Relaxed structures from a DFT study of an adlayer of CH3 on Mo/N-terminated β-Mo2N(001)

They can include metastable forms and reference structures, such as a clean host or a free molecule. Learned potentials proposed many of the starting structures, and made any amorphous part.

A slab (C9H27Mo72N36), relaxed in rev-vdW-DF2 with the first 72 atoms held:
144
Lattice="12.0037 0 0 -3.0009 9.0027 0 0 0 27.5" pbc="T T F"
Mo 1.511 1.5 6
Mo 7.512 1.5 6
Mo -1.49 4.501 6
Mo 4.511 4.501 6
Mo 1.51 7.502 6
Mo 7.512 7.502 6
N 0.01 0 6.094
N 6.012 0 6.094
N 3.011 3.001 6.094
N 9.013 3.001 6.094
N 0.01 6.002 6.094
N 6.012 6.002 6.094
Mo 4.511 1.5 6.189
Mo 10.513 1.5 6.189
Mo 1.511 4.501 6.189
Mo 7.512 4.501 6.189
Mo -1.49 7.502 6.189
Mo 4.511 7.502 6.189
Mo 3.011 0 7.997
Mo 9.013 0 7.997
Mo 0.01 3.001 7.997
Mo 6.012 3.001 7.997
Mo 3.011 6.002 7.997
Mo 9.013 6.002 7.997
N 1.511 1.5 8.091
N 7.512 1.5 8.091
N -1.49 4.501 8.091
N 4.511 4.501 8.091
N 1.51 7.502 8.091
N 7.512 7.502 8.091
Mo 0.01 0 8.185
Mo 6.012 0 8.185
Mo 3.011 3.001 8.185
Mo 9.013 3.001 8.185
Mo 0.01 6.002 8.185
Mo 6.012 6.002 8.185
Mo 4.511 1.5 9.993
Mo 10.513 1.5 9.993
Mo 1.511 4.501 9.993
Mo 7.512 4.501 9.993
Mo -1.49 7.502 9.993
Mo 4.511 7.502 9.993
N 3.011 0 10.088
N 9.013 0 10.088
N 0.01 3.001 10.088
N 6.012 3.001 10.088
N 3.011 6.002 10.088
N 9.013 6.002 10.088
Mo 1.511 1.5 10.182
Mo 7.512 1.5 10.182
Mo -1.49 4.501 10.182
Mo 4.511 4.501 10.182
Mo 1.51 7.502 10.182
Mo 7.512 7.502 10.182
Mo 0.01 0 11.99
Mo 6.012 0 11.99
Mo 3.011 3.001 11.99
Mo 9.013 3.001 11.99
Mo 0.01 6.002 11.99
Mo 6.012 6.002 11.99
N 4.511 1.5 12.084
N 10.513 1.5 12.084
N 1.511 4.501 12.084
N 7.512 4.501 12.084
N -1.49 7.502 12.084
N 4.511 7.502 12.084
Mo 3.011 0 12.178
Mo 9.013 0 12.178
Mo 0.01 3.001 12.178
Mo 6.012 3.001 12.178
Mo 3.011 6.002 12.178
Mo 9.013 6.002 12.178
N 6.023 0.014 14.03
N 2.992 3.008 14.036
N 9.014 3.002 14.011
N -0.006 6.012 14.002
N 6.022 5.999 14.001
Mo 1.501 7.481 14.047
Mo 1.491 1.527 14.088
Mo 4.516 4.507 14.091
Mo 7.512 7.496 14.134
N -2.994 8.994 14.053
Mo 4.548 1.498 14.245
Mo 7.509 1.526 14.172
Mo -1.496 4.497 14.154
Mo 10.506 1.532 14.282
Mo 1.491 4.491 14.251
Mo 7.526 4.513 14.291
Mo -1.491 7.465 14.287
Mo 4.529 7.468 14.265
Mo 3.027 0.006 15.988
Mo -0.033 2.923 16.018
Mo 5.911 2.927 16.018
Mo 3.056 6.13 15.994
Mo 9.063 6.109 16.043
Mo 9.013 0.001 16.059
Mo -0.025 0.111 16.091
N 1.576 1.539 16.148
Mo 3.168 2.938 16.067
Mo 0.056 5.798 16.128
N 1.399 7.478 16.105
Mo 3.08 8.853 16.061
Mo 8.929 3.034 16.179
N 4.502 4.595 16.166
Mo 6.087 5.962 16.154
N 7.521 7.535 16.244
N 7.452 1.486 16.284
N 10.46 4.46 16.269
C -0.349 1.536 17.888
C 4.653 2.506 17.883
C 3.228 7.256 17.942
H 3.152 8.382 18.107
H 0.253 2.447 18.162
H 3.662 2.941 18.215
C 9.301 6.577 18.18
C -0.066 8.889 18.178
H 0.299 0.729 18.308
H 5.37 3.225 18.331
C 8.699 3.281 18.337
C 0.475 5.314 18.251
C 6.083 5.635 18.318
C 6.022 8.96 18.252
H 4.75 1.537 18.375
H 10.72 1.557 18.436
H 1.47 4.877 18.44
H 2.317 6.897 18.438
H 9.41 7.651 18.4
H 4.113 6.973 18.51
H -0.703 8.049 18.479
H 2.523 0.807 18.617
H 8.861 0.964 18.649
H 8.59 4.337 18.598
H 6.793 4.853 18.613
H -1.858 6.053 18.639
H 6.973 8.566 18.63
H 0.925 8.709 18.616
H 7.837 2.728 18.74
H -0.275 4.631 18.678
H 5.089 5.316 18.664
H 8.371 6.268 18.674
H 5.225 8.329 18.651
H 0.42 6.258 18.819
H 9.603 2.941 18.868
H 6.359 6.553 18.853

A slab (C9H27Mo72N36), relaxed in rev-vdW-DF2 with the first 72 atoms held:
144
Lattice="12.0037 0 0 -3.0009 9.0027 0 0 0 27.5" pbc="T T F"
Mo 1.511 1.5 6
Mo 7.512 1.5 6
Mo -1.49 4.501 6
Mo 4.511 4.501 6
Mo 1.51 7.502 6
Mo 7.512 7.502 6
N 0.01 0 6.094
N 6.012 0 6.094
N 3.011 3.001 6.094
N 9.013 3.001 6.094
N 0.01 6.002 6.094
N 6.012 6.002 6.094
Mo 4.511 1.5 6.189
Mo 10.513 1.5 6.189
Mo 1.511 4.501 6.189
Mo 7.512 4.501 6.189
Mo -1.49 7.502 6.189
Mo 4.511 7.502 6.189
Mo 3.011 0 7.997
Mo 9.013 0 7.997
Mo 0.01 3.001 7.997
Mo 6.012 3.001 7.997
Mo 3.011 6.002 7.997
Mo 9.013 6.002 7.997
N 1.511 1.5 8.091
N 7.512 1.5 8.091
N -1.49 4.501 8.091
N 4.511 4.501 8.091
N 1.51 7.502 8.091
N 7.512 7.502 8.091
Mo 0.01 0 8.185
Mo 6.012 0 8.185
Mo 3.011 3.001 8.185
Mo 9.013 3.001 8.185
Mo 0.01 6.002 8.185
Mo 6.012 6.002 8.185
Mo 4.511 1.5 9.993
Mo 10.513 1.5 9.993
Mo 1.511 4.501 9.993
Mo 7.512 4.501 9.993
Mo -1.49 7.502 9.993
Mo 4.511 7.502 9.993
N 3.011 0 10.088
N 9.013 0 10.088
N 0.01 3.001 10.088
N 6.012 3.001 10.088
N 3.011 6.002 10.088
N 9.013 6.002 10.088
Mo 1.511 1.5 10.182
Mo 7.512 1.5 10.182
Mo -1.49 4.501 10.182
Mo 4.511 4.501 10.182
Mo 1.51 7.502 10.182
Mo 7.512 7.502 10.182
Mo 0.01 0 11.99
Mo 6.012 0 11.99
Mo 3.011 3.001 11.99
Mo 9.013 3.001 11.99
Mo 0.01 6.002 11.99
Mo 6.012 6.002 11.99
N 4.511 1.5 12.084
N 10.513 1.5 12.084
N 1.511 4.501 12.084
N 7.512 4.501 12.084
N -1.49 7.502 12.084
N 4.511 7.502 12.084
Mo 3.011 0 12.178
Mo 9.013 0 12.178
Mo 0.01 3.001 12.178
Mo 6.012 3.001 12.178
Mo 3.011 6.002 12.178
Mo 9.013 6.002 12.178
N -0.003 0.013 14.041
N 6.018 0.016 14.026
N 3.012 2.987 14.036
N 9.011 2.996 14.006
N 0.016 6.004 14.044
N 6.009 5.991 13.992
Mo 1.49 1.514 14.136
Mo 7.515 1.51 14.073
Mo 4.504 4.535 14.136
Mo 10.458 4.478 14.149
Mo 1.553 7.507 14.124
Mo 7.508 7.49 14.071
Mo 1.48 4.48 14.229
Mo -1.488 7.483 14.24
Mo 4.515 1.506 14.295
Mo 10.501 1.511 14.304
Mo 7.493 4.489 14.287
Mo 4.566 7.498 14.251
Mo 3.017 0.032 16.033
Mo 9.021 0.051 16.01
Mo 5.951 2.88 16.022
Mo 0.003 2.982 16.049
Mo 0.006 5.942 16.018
Mo 9.084 6.135 16.005
Mo 2.934 3.186 16.073
Mo 6.067 5.953 16.144
N 7.476 7.541 16.146
Mo 3.065 8.795 16.067
Mo -2.864 8.898 16.075
N 1.528 1.545 16.241
N 7.484 1.477 16.174
Mo 8.986 3.104 16.166
N 4.589 4.497 16.221
Mo 3.003 5.993 16.17
N 1.397 7.467 16.21
N -1.508 4.52 16.284
C 9.532 7.361 17.887
C 2.581 4.656 17.991
C 3.372 7.456 17.985
H 2.62 3.526 18.095
H 3.387 8.587 18.099
C 3.182 0.066 18.222
C 9.114 0.201 18.191
C 5.576 2.558 18.163
C 0.011 2.8 18.239
H 9.199 8.395 18.198
C 8.854 3.387 18.321
C 6.358 5.776 18.299
H 8.747 6.725 18.344
H 4.507 2.438 18.385
H -1.521 7.194 18.399
H 10.108 0.532 18.527
H 4.11 0.561 18.532
H 11.34 1.976 18.514
H 1.637 4.899 18.495
H 7.099 4.997 18.512
H 4.289 7.162 18.497
H 8.374 0.909 18.576
H 6.103 1.68 18.567
H 0.999 2.551 18.645
H 9.114 4.409 18.639
H 3.43 4.967 18.615
H 2.489 7.165 18.569
H 0.226 8.042 18.621
H 5.927 8.226 18.643
H 2.339 0.592 18.694
H 7.873 3.124 18.729
H 5.916 3.446 18.708
H -0.365 3.712 18.727
H 9.591 2.718 18.782
H 5.428 5.487 18.813
H 6.728 6.703 18.754

A slab (C10H30Mo72N36), relaxed in rev-vdW-DF2 with the first 72 atoms held:
148
Lattice="12.0037 0 0 -3.0009 9.0027 0 0 0 27.5" pbc="T T F"
Mo 1.511 1.5 6
Mo 7.512 1.5 6
Mo -1.49 4.501 6
Mo 4.511 4.501 6
Mo 1.51 7.502 6
Mo 7.512 7.502 6
N 0.01 0 6.094
N 6.012 0 6.094
N 3.011 3.001 6.094
N 9.013 3.001 6.094
N 0.01 6.002 6.094
N 6.012 6.002 6.094
Mo 4.511 1.5 6.189
Mo 10.513 1.5 6.189
Mo 1.511 4.501 6.189
Mo 7.512 4.501 6.189
Mo -1.49 7.502 6.189
Mo 4.511 7.502 6.189
Mo 3.011 0 7.997
Mo 9.013 0 7.997
Mo 0.01 3.001 7.997
Mo 6.012 3.001 7.997
Mo 3.011 6.002 7.997
Mo 9.013 6.002 7.997
N 1.511 1.5 8.091
N 7.512 1.5 8.091
N -1.49 4.501 8.091
N 4.511 4.501 8.091
N 1.51 7.502 8.091
N 7.512 7.502 8.091
Mo 0.01 0 8.185
Mo 6.012 0 8.185
Mo 3.011 3.001 8.185
Mo 9.013 3.001 8.185
Mo 0.01 6.002 8.185
Mo 6.012 6.002 8.185
Mo 4.511 1.5 9.993
Mo 10.513 1.5 9.993
Mo 1.511 4.501 9.993
Mo 7.512 4.501 9.993
Mo -1.49 7.502 9.993
Mo 4.511 7.502 9.993
N 3.011 0 10.088
N 9.013 0 10.088
N 0.01 3.001 10.088
N 6.012 3.001 10.088
N 3.011 6.002 10.088
N 9.013 6.002 10.088
Mo 1.511 1.5 10.182
Mo 7.512 1.5 10.182
Mo -1.49 4.501 10.182
Mo 4.511 4.501 10.182
Mo 1.51 7.502 10.182
Mo 7.512 7.502 10.182
Mo 0.01 0 11.99
Mo 6.012 0 11.99
Mo 3.011 3.001 11.99
Mo 9.013 3.001 11.99
Mo 0.01 6.002 11.99
Mo 6.012 6.002 11.99
N 4.511 1.5 12.084
N 10.513 1.5 12.084
N 1.511 4.501 12.084
N 7.512 4.501 12.084
N -1.49 7.502 12.084
N 4.511 7.502 12.084
Mo 3.011 0 12.178
Mo 9.013 0 12.178
Mo 0.01 3.001 12.178
Mo 6.012 3.001 12.178
Mo 3.011 6.002 12.178
Mo 9.013 6.002 12.178
N 0.004 0.013 14.031
N 6.006 0.013 14.03
N 3.01 2.994 14.01
N 9.012 2.994 14.01
N 0.008 5.989 13.999
N 6.009 5.989 13.999
Mo 1.503 1.519 14.103
Mo 7.505 1.519 14.102
Mo 4.493 4.509 14.143
Mo 10.495 4.509 14.145
Mo 1.51 7.485 14.081
Mo 7.512 7.485 14.081
Mo 4.503 1.52 14.297
Mo 10.505 1.52 14.298
Mo 1.498 4.495 14.282
Mo 7.5 4.495 14.282
Mo -1.488 7.454 14.264
Mo 4.514 7.454 14.264
Mo 3.018 0.048 16.012
Mo 9.02 0.048 16.013
Mo -0.022 2.908 16.043
Mo 5.98 2.908 16.043
Mo 3.063 6.112 16.03
Mo 9.065 6.113 16.03
N 1.444 7.515 16.139
N 7.446 7.515 16.139
Mo -2.915 8.892 16.058
Mo 3.087 8.892 16.058
N 1.523 1.516 16.195
N 7.524 1.516 16.195
Mo 2.972 3.143 16.157
Mo 8.975 3.144 16.157
Mo 0.021 5.938 16.16
Mo 6.023 5.938 16.159
N -1.483 4.51 16.256
N 4.519 4.509 16.255
C 3.397 7.436 17.897
C 9.399 7.438 17.898
C 3.16 0.248 18.194
C 9.161 0.249 18.194
C -0.168 2.418 18.177
C 5.834 2.418 18.177
H 3.134 8.503 18.163
H 9.135 8.504 18.165
C 2.833 3.686 18.283
C 8.835 3.686 18.283
C 0.18 5.837 18.331
C 6.182 5.837 18.33
H 2.554 6.875 18.342
H 8.556 6.876 18.343
H 4.958 1.795 18.382
H 10.96 1.795 18.382
H -1.681 7.221 18.428
H 4.32 7.22 18.427
H 3.073 1.293 18.506
H 9.078 1.294 18.506
H 0.72 1.881 18.532
H 6.721 1.88 18.531
H 2.985 4.761 18.47
H 8.986 4.761 18.47
H 1.013 5.194 18.638
H 7.016 5.195 18.638
H 1.091 8.839 18.6
H 7.089 8.836 18.602
H -0.274 3.355 18.742
H 5.729 3.354 18.742
H -0.671 8.715 18.669
H 5.326 8.72 18.669
H 3.664 3.19 18.802
H 9.667 3.191 18.802
H 1.899 3.387 18.764
H 7.901 3.386 18.763
H -0.734 5.414 18.772
H 5.269 5.412 18.771
H 0.35 6.833 18.762
H 6.351 6.833 18.761

A slab (C10H30Mo72N36), relaxed in rev-vdW-DF2 with the first 72 atoms held:
148
Lattice="12.0037 0 0 -3.0009 9.0027 0 0 0 27.5" pbc="T T F"
Mo 1.511 1.5 6
Mo 7.512 1.5 6
Mo -1.49 4.501 6
Mo 4.511 4.501 6
Mo 1.51 7.502 6
Mo 7.512 7.502 6
N 0.01 0 6.094
N 6.012 0 6.094
N 3.011 3.001 6.094
N 9.013 3.001 6.094
N 0.01 6.002 6.094
N 6.012 6.002 6.094
Mo 4.511 1.5 6.189
Mo 10.513 1.5 6.189
Mo 1.511 4.501 6.189
Mo 7.512 4.501 6.189
Mo -1.49 7.502 6.189
Mo 4.511 7.502 6.189
Mo 3.011 0 7.997
Mo 9.013 0 7.997
Mo 0.01 3.001 7.997
Mo 6.012 3.001 7.997
Mo 3.011 6.002 7.997
Mo 9.013 6.002 7.997
N 1.511 1.5 8.091
N 7.512 1.5 8.091
N -1.49 4.501 8.091
N 4.511 4.501 8.091
N 1.51 7.502 8.091
N 7.512 7.502 8.091
Mo 0.01 0 8.185
Mo 6.012 0 8.185
Mo 3.011 3.001 8.185
Mo 9.013 3.001 8.185
Mo 0.01 6.002 8.185
Mo 6.012 6.002 8.185
Mo 4.511 1.5 9.993
Mo 10.513 1.5 9.993
Mo 1.511 4.501 9.993
Mo 7.512 4.501 9.993
Mo -1.49 7.502 9.993
Mo 4.511 7.502 9.993
N 3.011 0 10.088
N 9.013 0 10.088
N 0.01 3.001 10.088
N 6.012 3.001 10.088
N 3.011 6.002 10.088
N 9.013 6.002 10.088
Mo 1.511 1.5 10.182
Mo 7.512 1.5 10.182
Mo -1.49 4.501 10.182
Mo 4.511 4.501 10.182
Mo 1.51 7.502 10.182
Mo 7.512 7.502 10.182
Mo 0.01 0 11.99
Mo 6.012 0 11.99
Mo 3.011 3.001 11.99
Mo 9.013 3.001 11.99
Mo 0.01 6.002 11.99
Mo 6.012 6.002 11.99
N 4.511 1.5 12.084
N 10.513 1.5 12.084
N 1.511 4.501 12.084
N 7.512 4.501 12.084
N -1.49 7.502 12.084
N 4.511 7.502 12.084
Mo 3.011 0 12.178
Mo 9.013 0 12.178
Mo 0.01 3.001 12.178
Mo 6.012 3.001 12.178
Mo 3.011 6.002 12.178
Mo 9.013 6.002 12.178
N 3.009 3.01 13.999
N 9.011 3.01 13.999
N 0.008 6.002 14.003
N 6.01 6.002 14.003
Mo 1.516 1.505 14.081
Mo 7.518 1.505 14.081
Mo -1.481 4.495 14.139
Mo 4.521 4.496 14.139
Mo 1.522 7.484 14.082
Mo 7.524 7.484 14.082
N -2.991 8.993 14.065
N 3.011 8.993 14.066
Mo 4.497 1.532 14.265
Mo 10.499 1.532 14.265
Mo 1.492 4.489 14.282
Mo 7.493 4.489 14.282
Mo -1.483 7.473 14.288
Mo 4.519 7.474 14.288
Mo -0.035 2.899 15.97
Mo 5.967 2.899 15.97
Mo 3.047 6.123 16.012
Mo 9.048 6.123 16.012
Mo 0.009 8.986 16.006
Mo 6.012 8.986 16.006
Mo -0.026 0.081 16.128
Mo 5.976 0.079 16.129
N 1.591 1.526 16.136
N 7.593 1.525 16.136
Mo 3.007 3.113 16.147
Mo 9.008 3.112 16.147
Mo 0.037 5.888 16.155
Mo 6.039 5.888 16.155
N 1.473 7.499 16.164
N 7.476 7.499 16.165
N -1.483 4.507 16.255
N 4.519 4.507 16.255
C -0.312 1.457 17.922
C 5.689 1.457 17.923
H -0.105 2.572 18.015
H 5.889 2.574 18.014
C 3.228 6.901 18.062
C 9.229 6.893 18.065
H 3.118 7.992 18.242
H 9.115 7.983 18.247
C -0.092 8.906 18.192
C 5.914 8.907 18.192
C 2.884 3.33 18.323
C 8.885 3.329 18.323
C 0.187 5.506 18.308
C 6.186 5.505 18.308
H 0.548 1.044 18.477
H 6.552 1.051 18.479
H 4.768 1.298 18.479
H 10.769 1.302 18.477
H 2.338 6.472 18.544
H 8.34 6.46 18.544
H -0.93 8.294 18.535
H 5.077 8.295 18.539
H 2.782 0.914 18.597
H 8.789 0.915 18.596
H 2.944 4.382 18.629
H 8.941 4.382 18.629
H 1.07 4.904 18.55
H 7.066 4.898 18.551
H -1.869 6.572 18.581
H 4.134 6.58 18.579
H 0.825 8.465 18.599
H 6.832 8.466 18.599
H -0.689 4.959 18.683
H 5.308 4.961 18.682
H 3.741 2.832 18.802
H 9.743 2.834 18.803
H 1.969 2.9 18.754
H 7.971 2.897 18.752
H 0.267 6.455 18.858
H 6.269 6.454 18.86

A slab (C10H30Mo72N36), relaxed in rev-vdW-DF2 with the first 72 atoms held:
148
Lattice="12.0037 0 0 -3.0009 9.0027 0 0 0 27.5" pbc="T T F"
Mo 1.511 1.5 6
Mo 7.512 1.5 6
Mo -1.49 4.501 6
Mo 4.511 4.501 6
Mo 1.51 7.502 6
Mo 7.512 7.502 6
N 0.01 0 6.094
N 6.012 0 6.094
N 3.011 3.001 6.094
N 9.013 3.001 6.094
N 0.01 6.002 6.094
N 6.012 6.002 6.094
Mo 4.511 1.5 6.189
Mo 10.513 1.5 6.189
Mo 1.511 4.501 6.189
Mo 7.512 4.501 6.189
Mo -1.49 7.502 6.189
Mo 4.511 7.502 6.189
Mo 3.011 0 7.997
Mo 9.013 0 7.997
Mo 0.01 3.001 7.997
Mo 6.012 3.001 7.997
Mo 3.011 6.002 7.997
Mo 9.013 6.002 7.997
N 1.511 1.5 8.091
N 7.512 1.5 8.091
N -1.49 4.501 8.091
N 4.511 4.501 8.091
N 1.51 7.502 8.091
N 7.512 7.502 8.091
Mo 0.01 0 8.185
Mo 6.012 0 8.185
Mo 3.011 3.001 8.185
Mo 9.013 3.001 8.185
Mo 0.01 6.002 8.185
Mo 6.012 6.002 8.185
Mo 4.511 1.5 9.993
Mo 10.513 1.5 9.993
Mo 1.511 4.501 9.993
Mo 7.512 4.501 9.993
Mo -1.49 7.502 9.993
Mo 4.511 7.502 9.993
N 3.011 0 10.088
N 9.013 0 10.088
N 0.01 3.001 10.088
N 6.012 3.001 10.088
N 3.011 6.002 10.088
N 9.013 6.002 10.088
Mo 1.511 1.5 10.182
Mo 7.512 1.5 10.182
Mo -1.49 4.501 10.182
Mo 4.511 4.501 10.182
Mo 1.51 7.502 10.182
Mo 7.512 7.502 10.182
Mo 0.01 0 11.99
Mo 6.012 0 11.99
Mo 3.011 3.001 11.99
Mo 9.013 3.001 11.99
Mo 0.01 6.002 11.99
Mo 6.012 6.002 11.99
N 4.511 1.5 12.084
N 10.513 1.5 12.084
N 1.511 4.501 12.084
N 7.512 4.501 12.084
N -1.49 7.502 12.084
N 4.511 7.502 12.084
Mo 3.011 0 12.178
Mo 9.013 0 12.178
Mo 0.01 3.001 12.178
Mo 6.012 3.001 12.178
Mo 3.011 6.002 12.178
Mo 9.013 6.002 12.178
N 6.009 0.015 14.033
N 3.017 2.994 14.008
N 9.005 3.004 14.001
N 0.009 5.993 13.994
N 6.008 5.994 14.005
Mo 1.505 1.51 14.071
Mo 7.509 1.519 14.107
Mo -1.492 4.495 14.119
Mo 1.512 7.479 14.076
Mo 7.52 7.495 14.07
N -2.995 8.996 14.078
Mo 4.502 4.505 14.162
Mo 4.51 1.518 14.301
Mo 10.493 1.525 14.276
Mo 1.491 4.481 14.27
Mo 7.496 4.495 14.287
Mo -1.495 7.456 14.271
Mo 4.524 7.464 14.27
Mo 3.026 0.027 15.993
Mo 8.999 0.017 16.025
Mo -0.029 2.908 15.957
Mo 3.06 6.107 16.012
Mo 9.062 6.162 16.004
N 1.604 1.553 16.12
Mo 5.98 2.896 16.057
Mo 0.035 5.896 16.144
N 1.436 7.488 16.134
N 7.45 7.525 16.143
Mo 3.07 8.869 16.058
Mo 0.025 0.062 16.161
N 7.511 1.497 16.199
Mo 8.987 3.101 16.151
Mo 3 3.156 16.154
N -1.498 4.501 16.224
Mo 6.029 5.909 16.163
N 4.521 4.526 16.296
C -0.214 1.51 17.945
C 3.33 7.298 17.919
H -0.107 2.648 17.966
C 9.319 7.163 17.96
C 3.102 0.102 18.18
C 9.006 0.094 18.219
C 5.809 2.363 18.181
H 9.175 8.254 18.172
H 3.123 8.382 18.157
C 2.771 3.496 18.312
C 8.979 3.489 18.309
C 0.192 5.671 18.311
C 6.204 5.722 18.33
H 4.957 1.697 18.356
H 2.461 6.789 18.372
H 9.027 1.14 18.54
H 0.689 1.219 18.503
H 10.897 1.339 18.546
H 6.712 1.856 18.539
H 8.977 4.568 18.524
H 8.436 6.726 18.452
H -1.77 6.88 18.481
H 4.246 7.051 18.454
H 2.927 1.115 18.553
H 2.945 4.546 18.593
H 7.026 5.049 18.605
H 1.086 5.109 18.603
H -0.69 8.461 18.582
H 6.887 8.583 18.619
H 1.053 8.74 18.585
H 1.797 3.192 18.715
H -0.674 5.131 18.722
H 5.12 8.647 18.674
H 3.545 2.921 18.836
H 8.132 3.042 18.84
H 9.91 3.104 18.754
H 5.652 3.281 18.763
H 5.285 5.3 18.761
H 0.253 6.655 18.798
H 6.387 6.699 18.796

A slab (C10H30Mo72N36), relaxed in rev-vdW-DF2 with the first 72 atoms held:
148
Lattice="12.0037 0 0 -3.0009 9.0027 0 0 0 27.5" pbc="T T F"
Mo 1.511 1.5 6
Mo 7.512 1.5 6
Mo -1.49 4.501 6
Mo 4.511 4.501 6
Mo 1.51 7.502 6
Mo 7.512 7.502 6
N 0.01 0 6.094
N 6.012 0 6.094
N 3.011 3.001 6.094
N 9.013 3.001 6.094
N 0.01 6.002 6.094
N 6.012 6.002 6.094
Mo 4.511 1.5 6.189
Mo 10.513 1.5 6.189
Mo 1.511 4.501 6.189
Mo 7.512 4.501 6.189
Mo -1.49 7.502 6.189
Mo 4.511 7.502 6.189
Mo 3.011 0 7.997
Mo 9.013 0 7.997
Mo 0.01 3.001 7.997
Mo 6.012 3.001 7.997
Mo 3.011 6.002 7.997
Mo 9.013 6.002 7.997
N 1.511 1.5 8.091
N 7.512 1.5 8.091
N -1.49 4.501 8.091
N 4.511 4.501 8.091
N 1.51 7.502 8.091
N 7.512 7.502 8.091
Mo 0.01 0 8.185
Mo 6.012 0 8.185
Mo 3.011 3.001 8.185
Mo 9.013 3.001 8.185
Mo 0.01 6.002 8.185
Mo 6.012 6.002 8.185
Mo 4.511 1.5 9.993
Mo 10.513 1.5 9.993
Mo 1.511 4.501 9.993
Mo 7.512 4.501 9.993
Mo -1.49 7.502 9.993
Mo 4.511 7.502 9.993
N 3.011 0 10.088
N 9.013 0 10.088
N 0.01 3.001 10.088
N 6.012 3.001 10.088
N 3.011 6.002 10.088
N 9.013 6.002 10.088
Mo 1.511 1.5 10.182
Mo 7.512 1.5 10.182
Mo -1.49 4.501 10.182
Mo 4.511 4.501 10.182
Mo 1.51 7.502 10.182
Mo 7.512 7.502 10.182
Mo 0.01 0 11.99
Mo 6.012 0 11.99
Mo 3.011 3.001 11.99
Mo 9.013 3.001 11.99
Mo 0.01 6.002 11.99
Mo 6.012 6.002 11.99
N 4.511 1.5 12.084
N 10.513 1.5 12.084
N 1.511 4.501 12.084
N 7.512 4.501 12.084
N -1.49 7.502 12.084
N 4.511 7.502 12.084
Mo 3.011 0 12.178
Mo 9.013 0 12.178
Mo 0.01 3.001 12.178
Mo 6.012 3.001 12.178
Mo 3.011 6.002 12.178
Mo 9.013 6.002 12.178
N 6.009 0.009 14.044
Mo 1.502 1.506 14.047
N 3.02 2.993 14.007
N 9 3.007 14.004
N 0.013 5.986 13.993
N 6.013 5.994 14.005
N 0.011 -0.001 14.076
Mo 7.503 1.518 14.122
Mo -1.497 4.503 14.134
Mo 1.504 7.484 14.072
Mo 7.515 7.507 14.088
Mo 4.506 4.502 14.16
Mo 4.495 1.51 14.292
Mo 10.486 1.532 14.276
Mo 1.49 4.474 14.275
Mo 7.517 4.516 14.304
Mo -1.486 7.452 14.262
Mo 4.538 7.473 14.259
Mo 3.047 0.021 15.993
Mo 8.991 0.033 16.04
Mo -0.03 2.879 15.96
Mo 3.065 6.082 15.976
Mo 9.064 6.146 15.985
N 1.603 1.521 16.105
Mo 5.978 2.915 16.052
Mo 2.982 3.146 16.146
Mo 0.017 5.901 16.139
N 1.451 7.465 16.126
Mo 3.074 8.866 16.07
Mo 0.028 0.011 16.186
N 7.495 1.502 16.221
Mo 8.982 3.086 16.159
N 10.499 4.487 16.226
Mo 6.018 5.929 16.164
N 7.434 7.513 16.158
N 4.515 4.516 16.293
C 3.447 7.357 17.841
C -0.159 1.428 17.969
H -0.126 2.568 17.966
H 9.296 6.5 17.999
C 9.355 7.637 17.964
H 2.78 6.504 18.134
C 3.355 0.122 18.157
C 8.956 0.192 18.226
C 5.829 2.56 18.206
C 9.029 3.445 18.323
C 2.626 3.461 18.289
C 0.086 5.694 18.323
C 6.243 5.78 18.328
H 2.892 8.227 18.273
H 4.21 0.755 18.427
H 4.396 7.247 18.355
H 0.764 1.198 18.514
H 9.218 1.216 18.488
H 6.264 1.602 18.527
H 1.597 3.751 18.525
H -1.716 7.856 18.488
H 0.535 8.118 18.549
H 10.978 1.215 18.595
H 4.805 2.637 18.575
H 8.919 4.516 18.554
H -0.209 4.685 18.647
H 7.14 5.204 18.588
H 8.497 7.917 18.589
H 7.972 0.017 18.672
H 2.474 0.546 18.654
H 10.011 3.16 18.733
H 6.411 3.361 18.677
H 3.292 4.228 18.712
H 6.677 8.518 18.694
H 2.824 2.515 18.815
H 5.382 5.275 18.787
H 1.071 5.903 18.764
H -0.629 6.382 18.797
H 6.353 6.769 18.787
H 8.255 2.901 18.875
